Relaxed structures from a DFT study of an O vacancy near the interface of amorphous HfO2 on amorphous InGa3Zn2O8

They can include metastable forms and reference structures, such as a clean host or a free molecule. Learned potentials proposed many of the starting structures, and made any amorphous part.

A reaction's end (Ga30H2Hf40In10O159Zn20), relaxed in r2SCAN:
261
Lattice="11 0 0 0 11 0 0 0 25.96" pbc="T T T"
Ga 0.826 4.83 0.241
O 0.631 1.327 0.344
Ga 1.818 9.34 0.537
O 4.291 0.016 0.637
O 4.41 5.826 0.582
O 0.614 7.962 0.749
O 3.485 8.488 0.846
O 10.252 5.811 0.956
Zn 4.816 1.911 1.057
In 9.723 2.422 1.095
O 7.668 9.969 1.311
O 1.833 5.474 1.691
Zn 7.287 0.83 1.77
O 7.112 5.786 1.782
Zn 7.049 7.94 1.804
In 9.761 9.827 1.844
O 1.012 10.34 1.9
Ga 1.403 1.274 2.119
Ga 4.497 9.763 2.073
O 3.158 2.017 2.163
O 6.324 2.506 2.186
Ga 0.545 6.766 2.28
O 9.019 7.773 2.251
O 0.584 3.022 2.353
In 3.511 6.729 2.408
O 9.328 0.867 2.498
Ga 8.899 5.614 2.514
O 8.932 3.726 2.559
Zn 2.631 3.811 2.721
Zn 5.989 4.381 2.712
O 5.224 8.055 2.836
O 5.744 10.997 2.999
O 1.764 7.855 3.105
O 4.225 4.888 3.369
O 3.321 10.158 3.435
O 10.6 5.811 3.556
Zn 4.057 0.979 3.698
Ga 1.51 9.639 3.723
Zn 7.843 2.686 3.773
Ga 0.136 4.054 3.868
O 1.19 0.743 4.041
O 10.329 9.603 3.957
O 8.189 6.063 4.263
In 9.075 7.94 4.488
Ga 6.736 10.622 4.484
In 10.123 0.734 4.554
O 1.873 4.236 4.562
Ga 5.435 7.867 4.71
O 7.108 8.855 4.654
O 6.524 3.685 4.799
O 8.025 0.971 4.949
O 3.461 6.878 4.881
O 10.166 2.963 5.009
O 3.727 1.977 5.236
Ga 3.431 5.034 5.179
Ga 7.23 5.203 5.526
O 1.623 9.293 5.586
O 5.903 6.432 5.72
O 5.904 0.185 6.023
In 1.953 1.236 6.012
Zn 5.122 2.921 6.099
Ga 2.764 8.006 6.14
O 4.581 8.665 6.36
O 9.732 7.896 6.465
O 10.849 0.31 6.575
Zn 0.03 9.296 6.705
Ga 7.474 1.046 6.816
Ga 10.457 3.377 6.79
O 4.104 4.503 6.839
O 7.926 5.156 7.242
Ga 4.757 10.339 7.157
O 1.104 2.689 7.27
O 10.526 5.136 7.272
O 3.054 0.005 7.414
Zn 5.668 7.205 7.43
O 6.343 2.345 7.512
O 9.127 2.281 7.59
Ga 9.128 6.585 7.612
O 2.044 7.422 7.736
O 8.344 10.712 7.828
Ga 9.96 0.602 8.248
Zn 0.95 5.848 8.233
O 7.412 7.6 8.286
In 7.727 3.585 8.657
O 0.39 9.813 8.688
O 5.791 10.385 8.676
Ga 4.23 4.623 8.775
O 4.572 6.602 8.917
Ga 7.475 9.379 8.904
Ga 2.208 10.305 8.903
Zn 1.774 2.588 8.998
Zn 5.454 1.524 9.161
O 3.785 2.826 9.168
O 10.214 6.874 9.216
Ga 2.869 7.361 9.467
O 2.372 5.433 9.589
O 3.483 9.149 9.59
O 6.045 4.557 9.678
O 1.967 0.737 9.999
O 7.186 1.994 10.037
Ga 10.733 8.641 10.009
O 9.9 1.007 10.098
In 6.35 6.608 10.221
O 8.973 9.29 10.19
O 8.871 4.143 10.471
O 6.452 8.8 10.55
O 1.354 7.827 10.638
O 1.108 3.088 10.742
Ga 9.574 5.861 10.68
Ga 4.893 9.881 10.668
O 4.893 0.709 10.845
Ga 8.27 0.889 11.026
Zn 0.485 0.413 11.151
In 3.322 1.962 11.217
Ga 1.831 4.743 11.333
O 8.171 6.82 11.274
Zn 7.104 3.456 11.456
O 3.518 4.004 11.714
O 0.025 5.321 11.677
Ga 7.987 8.745 11.747
In 10.203 3.118 11.935
O 5.098 6.66 11.919
O 0.115 9.61 11.938
O 7.753 10.627 12.274
O 4.512 9.362 12.395
O 8.209 2.091 12.518
Ga 1.135 8.046 12.52
Ga 4.686 5.053 12.561
O 10.878 1.287 12.821
O 2.737 0.931 12.948
O 2.154 6.349 12.892
O 6.2 4.089 12.982
Zn 5.685 8.06 13.197
O 1.308 3.706 13.325
O 10.589 7.373 13.414
O 7.593 8.225 13.476
Zn 10.291 10.411 13.47
Zn 3.397 10.21 13.58
O 9.729 4.194 13.769
Hf 0.301 5.501 13.832
Hf 7.377 0.806 14.064
Hf 1.436 1.918 14.072
O 2.072 8.627 14.129
O 4.338 5.213 14.461
Zn 8.876 7.265 14.509
O 5.644 2.034 14.738
Hf 3.175 6.904 14.732
O 8.882 10.673 14.781
Hf 5.845 4.019 15.005
O 4.916 7.929 14.997
O 0.53 10.915 15.115
O 6.065 10.617 15.25
O 8.363 2.131 15.351
O 7.474 5.091 15.388
O 1.681 5.624 15.396
O 2.871 2.323 15.54
O 3.314 10.503 15.512
O 10.114 5.926 15.608
O 0.127 2.393 15.651
Hf 9.313 3.964 15.761
Hf 9.882 0.864 16.115
Hf 4.528 0.958 16.075
Hf 1.564 9.497 16.136
O 7.836 7.666 16.255
Hf 6.107 8.91 16.418
O 2.66 7.663 16.64
O 10.957 8.147 16.683
Hf 1.767 3.038 17.14
O 5.658 4.159 17.142
O 10.985 4.166 17.137
Hf 0.695 6.253 17.062
Hf 7.12 5.93 17.317
O 10.134 10.44 17.535
O 5.921 1.181 17.565
O 8.472 4.407 17.606
O 5.459 7.199 17.566
Hf 9.174 8.553 17.752
O 7.502 9.745 17.817
O 9.476 1.898 17.894
O 3.512 1.975 17.898
O 4.935 9.71 17.938
O 2.169 10.153 17.876
O 2.206 4.851 18.038
O 1.029 1.747 18.469
Hf 3.676 8.068 18.464
Hf 5.289 2.8 18.678
O 8.295 6.915 18.658
Hf 9.968 3.714 18.912
O 10.738 5.842 18.9
O 1.659 7.562 19.011
H 5.893 5.752 19.218
Hf 6.42 10.94 19.209
Hf 2.671 0.538 19.308
Hf 10.086 0.487 19.269
H 6.545 5.491 19.51
O 10.13 8.533 19.533
O 6.945 2.213 19.719
O 3.839 6.458 19.77
Hf 1.727 5.659 19.907
O 4.646 0.986 19.962
O 3.236 9.471 20.092
O 8.354 10.846 20.097
O 8.696 4.599 20.182
O 0.805 10.882 20.219
O 0.641 3.946 20.268
O 4.587 3.653 20.385
Hf 9.447 6.537 20.445
O 9.824 2.146 20.486
Hf 0.965 8.832 20.545
O 6.14 9.788 20.927
O 2.408 1.843 21.025
Hf 7.597 3.262 21.337
O 0.373 6.857 21.258
O 8.044 7.716 21.29
Hf 0.548 2.357 21.545
Hf 4.555 5.42 21.482
O 2.497 5.511 21.772
Hf 8.132 9.654 21.815
O 6.59 4.962 21.85
Hf 4.345 9.114 21.876
O 10.289 9.522 21.919
Hf 4.226 2.057 21.994
O 5.278 7.257 22.075
O 2.267 8.445 22.152
O 9.118 5.697 22.419
O 4.189 0.039 22.484
O 6.225 2.168 22.491
O 8.664 2.863 22.992
O 4.181 3.978 22.951
Hf 7.264 6.683 22.956
O 0.431 3.524 23.119
Hf 1.546 6.776 23.109
O 0.448 0.956 23.183
O 7.293 8.691 23.499
O 8.693 10.778 23.483
Hf 10.68 10.174 23.765
O 0.235 8.195 23.946
O 3.139 1.742 23.989
Hf 9.587 4.449 23.961
O 4.282 9.005 23.982
O 3.135 6.399 24.259
Hf 7.092 2.192 24.445
O 5.824 5.946 24.414
O 0.286 5.802 24.546
O 6.058 0.306 24.633
Hf 3.898 10.914 24.574
Hf 1.242 2.211 24.652
O 8.5 6.417 24.719
Hf 4.116 4.504 24.906
O 1.889 10.275 24.913
O 8.001 3.891 25.157
Hf 7.501 9.992 25.172
Hf 4.651 7.491 25.295
O 5.398 2.997 25.405
Hf 10.145 7.37 25.449
O 10.647 3.486 25.517
O 2.294 3.842 25.474
O 9.606 9.424 25.521
O 8.211 1.218 25.844
Zn 7.089 5.421 25.89
O 6.332 8.357 25.926

A reaction's end (Ga30H2Hf40In10O159Zn20), relaxed in r2SCAN:
261
Lattice="11 0 0 0 11 0 0 0 25.96" pbc="T T T"
O 6.3 8.359 0.013
Ga 0.856 4.835 0.208
O 0.619 1.321 0.371
Ga 1.814 9.334 0.551
O 4.512 5.73 0.729
O 4.274 10.983 0.67
O 0.563 8.006 0.802
O 3.459 8.443 0.909
Zn 4.76 1.882 0.998
O 10.261 5.816 0.966
In 9.721 2.43 1.091
O 7.676 9.949 1.342
Zn 7.269 0.844 1.725
O 1.827 5.491 1.695
O 7.177 5.853 1.714
Zn 7.075 7.955 1.8
In 9.771 9.814 1.837
O 1.024 10.345 1.931
Ga 1.391 1.281 2.122
O 6.213 2.609 2.148
Zn 5.711 4.564 2.093
Ga 4.496 9.759 2.095
O 3.146 2.015 2.181
Ga 0.503 6.762 2.279
O 9.041 7.775 2.332
O 0.578 3.022 2.383
O 9.33 0.855 2.477
Ga 8.892 5.591 2.535
In 3.463 6.756 2.457
O 8.884 3.707 2.561
Zn 2.627 3.827 2.705
O 5.226 8.066 2.865
O 5.759 0.048 2.991
O 1.702 7.847 3.162
O 4.236 4.891 3.376
O 3.334 10.153 3.476
Zn 7.546 2.849 3.637
O 10.584 5.785 3.572
Zn 4.043 0.997 3.709
Ga 1.494 9.655 3.731
Ga 0.163 4.057 3.892
O 10.298 9.636 3.99
O 1.168 0.747 4.058
O 8.162 6.042 4.288
In 10.08 0.793 4.508
In 9.059 7.937 4.492
Ga 6.741 10.639 4.473
O 1.897 4.253 4.57
Ga 5.445 7.868 4.717
O 7.099 8.874 4.689
O 8.013 0.969 4.937
O 3.465 6.887 4.874
O 10.232 2.958 5.037
O 6.592 3.55 5.102
Ga 3.465 5.038 5.166
O 3.681 1.963 5.27
Ga 7.21 5.178 5.558
O 1.616 9.32 5.593
O 5.887 6.424 5.726
O 5.865 0.233 5.978
In 1.898 1.239 6.016
Ga 2.75 8.019 6.116
Zn 5.059 2.887 6.184
O 4.567 8.683 6.337
O 9.735 7.893 6.455
O 10.812 0.326 6.553
Zn 0.007 9.316 6.679
Ga 7.456 1.098 6.771
Ga 10.435 3.391 6.809
O 4.072 4.519 6.842
Ga 4.732 10.371 7.111
O 1.052 2.65 7.313
O 10.525 5.142 7.286
O 7.934 5.176 7.279
O 3.026 0.014 7.395
Zn 5.647 7.223 7.421
O 6.315 2.311 7.579
O 9.088 2.305 7.582
Ga 9.109 6.61 7.621
O 2.023 7.433 7.699
O 8.319 10.746 7.782
Ga 9.935 0.616 8.219
O 7.402 7.64 8.223
Zn 0.919 5.88 8.264
O 5.78 10.393 8.605
In 7.686 3.595 8.693
O 0.376 9.836 8.658
Ga 4.199 4.656 8.778
Ga 7.441 9.411 8.849
O 4.537 6.652 8.891
Ga 2.189 10.339 8.9
Zn 1.765 2.652 9.02
O 3.767 2.851 9.132
Zn 5.477 1.508 9.176
O 10.195 6.902 9.206
Ga 2.84 7.389 9.434
O 6 4.616 9.571
O 2.356 5.463 9.576
O 3.458 9.174 9.555
O 1.952 0.774 9.98
Ga 10.708 8.698 10.012
O 9.918 1.008 10.055
O 7.175 2.038 10.102
O 8.934 9.339 10.128
In 6.325 6.626 10.189
O 8.848 4.156 10.466
O 6.416 8.819 10.477
O 1.334 7.851 10.584
Ga 9.555 5.866 10.677
Ga 4.856 9.868 10.673
O 4.84 0.688 10.775
O 1.128 3.145 10.757
Ga 8.305 0.911 11.015
Zn 0.501 0.458 11.166
In 3.337 2.009 11.189
O 8.151 6.86 11.178
Ga 1.844 4.822 11.394
Zn 7.226 3.447 11.6
O 3.54 4.047 11.638
O 10.984 5.328 11.672
Ga 7.942 8.802 11.684
O 0.081 9.616 11.847
O 5.117 6.654 11.887
In 10.287 3.121 12.006
O 7.672 10.674 12.216
O 4.483 9.333 12.377
O 8.382 2.076 12.509
Ga 4.734 5.037 12.535
Ga 1.14 8.053 12.481
O 2.109 6.343 12.797
O 2.878 0.978 12.937
O 0.046 1.302 12.864
O 6.134 3.979 13.001
Zn 5.689 8.049 13.196
O 1.333 3.759 13.33
O 10.585 7.418 13.379
O 7.588 8.243 13.373
Zn 10.376 10.409 13.471
Zn 3.443 10.217 13.616
O 9.736 4.183 13.776
Hf 0.246 5.531 13.849
Hf 7.428 0.802 14.101
Hf 1.651 2.005 14.101
O 2.102 8.625 14.051
O 4.264 5.249 14.365
Zn 8.936 7.489 14.518
Hf 3.171 6.936 14.697
O 8.917 10.673 14.743
O 5.776 2.003 14.804
O 4.918 7.934 14.973
Hf 5.635 3.995 15.122
O 0.471 10.697 15.075
O 8.525 2.128 15.331
O 1.651 5.688 15.346
O 6.116 10.57 15.262
O 7.273 5 15.412
O 3.141 2.522 15.501
O 3.254 10.594 15.505
O 10.055 5.958 15.582
Hf 9.032 4.134 15.74
O 0.541 2.089 15.795
Hf 9.971 0.846 16.107
Hf 4.619 0.91 16.118
O 7.991 7.933 16.134
Hf 1.558 9.44 16.166
Hf 6.176 8.81 16.426
O 2.715 7.671 16.604
O 10.995 8.093 16.718
O 10.938 4.085 17.012
Hf 0.646 6.17 17.049
Hf 1.854 2.981 17.168
O 5.418 4.034 17.172
O 10.099 10.393 17.527
O 5.989 1.125 17.609
O 5.476 7.15 17.57
O 8.399 4.32 17.667
Hf 9.149 8.498 17.746
O 3.512 1.827 17.876
O 9.527 1.835 17.891
O 4.916 9.682 17.901
O 7.472 9.654 17.932
O 2.128 10.109 17.905
O 2.148 4.831 18.008
Hf 6.776 5.609 18.109
Hf 3.675 8.058 18.435
O 1.061 1.798 18.598
O 8.27 6.869 18.679
Hf 5.34 2.695 18.777
Hf 10.011 3.664 18.852
O 10.731 5.769 18.885
O 1.648 7.535 19.002
Hf 10.072 0.431 19.274
Hf 2.665 0.495 19.327
H 6.496 4.154 19.316
Hf 6.43 10.862 19.254
O 10.147 8.446 19.564
O 3.77 6.402 19.676
O 6.953 1.933 19.84
H 6.11 6.026 19.831
Hf 1.747 5.64 19.914
O 4.619 0.91 19.995
O 3.256 9.412 20.104
O 8.392 10.741 20.135
O 8.764 4.539 20.2
O 0.779 10.817 20.225
O 0.667 3.93 20.317
O 4.434 3.507 20.414
Hf 9.46 6.498 20.436
O 9.814 2.105 20.476
Hf 0.961 8.78 20.527
O 6.145 9.732 20.984
O 2.388 1.721 21.104
Hf 7.624 3.193 21.278
Hf 4.691 5.405 21.267
O 0.398 6.801 21.274
O 8.06 7.676 21.33
Hf 0.545 2.32 21.518
O 2.615 5.567 21.759
Hf 8.128 9.61 21.846
O 6.628 4.872 21.944
Hf 4.348 9.07 21.887
Hf 4.226 2.033 21.993
O 10.276 9.471 21.963
O 5.269 7.206 22.094
O 2.276 8.433 22.174
O 9.143 5.673 22.432
O 6.227 2.121 22.518
O 4.194 10.986 22.524
O 4.214 3.97 22.916
Hf 7.257 6.635 22.934
O 8.683 2.812 22.962
O 0.452 3.48 23.129
Hf 1.609 6.755 23.091
O 0.439 0.93 23.217
O 7.258 8.66 23.533
O 8.677 10.759 23.522
Hf 10.675 10.155 23.768
Hf 9.629 4.391 23.899
O 3.159 1.726 24.036
O 0.301 8.19 23.977
O 4.28 8.943 24.033
Hf 7.103 2.179 24.416
O 3.107 6.355 24.396
O 0.31 5.782 24.532
O 5.803 5.936 24.465
Hf 3.913 10.877 24.57
O 6.062 0.289 24.689
Hf 1.254 2.183 24.657
O 8.511 6.465 24.705
Hf 4.13 4.464 24.81
O 1.909 10.278 24.952
O 8.024 3.887 25.107
Hf 7.494 9.946 25.171
Hf 4.644 7.446 25.341
O 5.413 2.983 25.409
Hf 10.179 7.345 25.414
O 10.664 3.488 25.532
O 2.318 3.818 25.49
O 9.6 9.397 25.542
Zn 7.189 5.457 25.82
O 8.198 1.245 25.898
